Relaxed structures: F-43m ZnS(110) on Fm-3m PbSe(110)

4 cells of ZnS(110) on 3 of PbSe(110), with [1-10] along [1-1-2]; the film is strained by −0.9% and −0.9% in the plane and +0.8% along its normal. The learned potential PET-MAD placed the film on the substrate, for up to three pairs of terminations. DFT then relaxed up to 6 Å on each side of the interface, with the rest of the substrate held and the rest of the film rigid, and the same atoms of each slab alone.

The interface (33 Pb, 40 S, 33 Se and 40 Zn atoms), relaxed in r2SCAN+rVV10:
146
Lattice="4.3452 6.145 0 -8.6904 6.145 0 0 0 56" pbc="T T F"
Pb 0.002 0.197 7.247
Se -0.003 2.987 7.209
Pb -4.344 6.342 7.247
Pb 0.002 6.342 7.247
Se -4.348 9.132 7.209
Se -0.003 9.132 7.209
Pb -2.175 3.083 9.152
Pb 2.17 3.083 9.152
Se -6.516 6.138 9.177
Se -2.171 6.138 9.177
Se 2.174 6.138 9.177
Pb -2.175 9.228 9.152
Pb 0.001 0.026 11.56
Se 0.002 3.039 11.561
Pb -4.344 6.171 11.56
Pb 0.001 6.171 11.56
Se -4.343 9.184 11.561
Se 0.002 9.185 11.561
Pb -2.173 3.072 13.643
Pb 2.173 3.073 13.643
Se -6.518 6.145 13.643
Se -2.173 6.145 13.643
Se 2.173 6.145 13.643
Pb -2.173 9.217 13.643
Pb 0 0 15.815
Se -4.345 3.072 15.815
Se 0 3.072 15.815
Pb -4.345 6.145 15.815
Pb 0 6.145 15.815
Se -4.345 9.217 15.815
Pb -2.173 3.072 17.988
Pb 2.173 3.073 17.988
Se -6.518 6.145 17.988
Se -2.173 6.145 17.988
Se 2.173 6.145 17.988
Pb -2.173 9.217 17.988
Pb 0 0 20.16
Se -4.345 3.072 20.16
Se 0 3.072 20.16
Pb -4.345 6.145 20.16
Pb 0 6.145 20.16
Se -4.345 9.217 20.16
Pb -2.173 3.072 22.333
Pb 2.173 3.073 22.333
Se -6.518 6.145 22.333
Se -2.173 6.145 22.333
Se 2.173 6.145 22.333
Pb -2.173 9.217 22.333
Pb -4.338 6.124 24.436
Pb 4.308 6.137 24.436
Se -4.385 9.243 24.362
Se -4.179 3.09 24.507
Se -0.081 3.099 24.486
Pb 0.013 6.075 24.454
Pb -2.228 9.17 26.577
Se 2.235 6.184 26.678
Pb -2.253 3.075 26.846
Pb 2.113 3.062 26.815
Se -2.266 6.108 26.796
Se -6.515 6.154 26.815
Se -4.273 9.141 28.475
Pb 0.001 6.108 28.711
Pb -4.325 11.943 28.745
Pb -4.441 6.08 28.821
Se -0.321 9.356 28.767
Se 0.286 3.285 29.113
Zn 1.543 3.178 31.287
S -6.96 6.99 31.325
S -2.569 4.014 31.367
Zn -0.33 9.296 31.377
S -0.463 7.007 31.473
S -5.016 10.257 31.451
Zn -2.466 6.138 31.976
Zn 4.072 6.231 32.023
S -1.61 10.118 33.215
S 0.563 3.958 33.322
Zn -5.989 6.288 33.296
Zn -3.853 9.477 33.269
Zn -1.658 3.356 33.368
Zn 0.562 6.251 33.399
S -3.846 7.155 33.407
S 2.675 7.184 33.479
S -7.042 7.069 35.245
Zn -0.604 9.421 35.215
Zn 1.62 3.249 35.255
S -2.757 4.048 35.29
Zn 3.807 6.329 35.326
Zn -2.736 6.354 35.304
S -0.55 7.096 35.271
S -4.881 10.168 35.268
Zn -1.655 3.268 37.184
S 0.53 4.027 37.183
Zn -6.001 6.34 37.184
Zn 0.517 6.34 37.184
S -3.815 7.099 37.183
S 2.703 7.099 37.183
Zn -3.828 9.413 37.184
S -1.642 10.171 37.183
Zn 1.603 3.268 39.098
S -2.729 4.027 39.097
Zn -2.742 6.34 39.098
Zn 3.776 6.34 39.098
S -7.074 7.099 39.097
S -0.556 7.099 39.097
Zn -0.569 9.413 39.098
S -4.901 10.171 39.097
Zn -1.655 3.268 41.011
S 0.53 4.027 41.01
Zn -6.001 6.34 41.011
Zn 0.517 6.34 41.011
S -3.815 7.099 41.01
S 2.703 7.099 41.01
Zn -3.828 9.413 41.011
S -1.642 10.171 41.01
Zn 1.603 3.268 42.925
S -2.729 4.027 42.924
Zn -2.742 6.34 42.925
Zn 3.776 6.34 42.925
S -7.074 7.099 42.924
S -0.556 7.099 42.924
Zn -0.569 9.413 42.925
S -4.901 10.171 42.924
Zn -1.645 3.263 44.808
Zn -5.99 6.335 44.808
Zn 0.528 6.335 44.808
Zn -3.817 9.408 44.808
S 0.547 4.017 44.858
S -3.798 7.09 44.858
S 2.72 7.09 44.858
S -1.625 10.162 44.858
S -2.727 4.029 46.723
S -7.072 7.102 46.723
S -0.555 7.102 46.723
S -4.9 10.174 46.723
Zn 1.599 3.275 46.834
Zn -2.746 6.348 46.834
Zn 3.772 6.348 46.834
Zn -0.573 9.42 46.834
Zn -1.343 3.047 48.222
Zn -5.688 6.119 48.222
Zn 0.83 6.119 48.222
Zn -3.516 9.192 48.222
S 0.613 3.969 48.796
S -3.732 7.041 48.796
S 2.786 7.041 48.796
S -1.56 10.114 48.796

The strained slab of F-43m ZnS(110) alone (40 S and 40 Zn atoms), relaxed in r2SCAN+rVV10:
80
Lattice="4.3452 6.145 0 -8.6904 6.145 0 0 0 30.72" pbc="T T F"
S -2.646 3.966 6.617
S -6.992 7.038 6.617
S -0.474 7.039 6.617
S -4.82 10.111 6.618
Zn 1.916 3.043 7.191
Zn -2.429 6.116 7.191
Zn 4.089 6.116 7.191
Zn -0.256 9.188 7.192
Zn -1.661 3.271 8.581
Zn -6.005 6.343 8.581
Zn 0.512 6.344 8.581
Zn -3.833 9.416 8.581
S 0.531 4.026 8.692
S -3.814 7.098 8.693
S 2.704 7.098 8.693
S -1.642 10.17 8.693
Zn 1.614 3.259 10.606
S -2.713 4.013 10.559
Zn -2.731 6.331 10.606
Zn 3.787 6.331 10.606
S -7.057 7.086 10.559
S -0.54 7.086 10.558
Zn -0.558 9.403 10.606
S -4.886 10.158 10.559
Zn -1.658 3.266 12.492
S 0.528 4.024 12.491
Zn -6.003 6.338 12.492
Zn 0.515 6.338 12.492
S -3.818 7.097 12.491
S 2.7 7.097 12.491
Zn -3.831 9.411 12.492
S -1.645 10.169 12.491
Zn 1.601 3.266 14.405
S -2.731 4.024 14.404
Zn -2.744 6.338 14.405
Zn 3.773 6.338 14.405
S -7.077 7.097 14.404
S -0.559 7.097 14.404
Zn -0.572 9.411 14.405
S -4.904 10.169 14.404
Zn -1.658 3.266 16.319
S 0.528 4.024 16.318
Zn -6.003 6.338 16.319
Zn 0.515 6.338 16.319
S -3.818 7.097 16.318
S 2.7 7.097 16.318
Zn -3.831 9.411 16.319
S -1.645 10.169 16.318
Zn 1.601 3.266 18.232
S -2.731 4.024 18.231
Zn -2.744 6.338 18.232
Zn 3.773 6.338 18.232
S -7.077 7.097 18.231
S -0.559 7.097 18.231
Zn -0.572 9.411 18.232
S -4.904 10.169 18.231
Zn -1.647 3.261 20.115
Zn -5.992 6.333 20.115
Zn 0.525 6.333 20.115
Zn -3.82 9.406 20.115
S 0.545 4.015 20.166
S -3.801 7.087 20.166
S 2.717 7.087 20.166
S -1.628 10.16 20.166
S -2.73 4.027 22.031
S -7.075 7.1 22.031
S -0.557 7.1 22.031
S -4.902 10.172 22.031
Zn 1.597 3.273 22.141
Zn -2.749 6.345 22.141
Zn 3.769 6.345 22.141
Zn -0.576 9.418 22.141
Zn -1.346 3.045 23.529
Zn -5.691 6.117 23.529
Zn 0.827 6.117 23.529
Zn -3.518 9.19 23.529
S 0.61 3.966 24.103
S -3.735 7.039 24.103
S 2.783 7.039 24.103
S -1.562 10.111 24.103
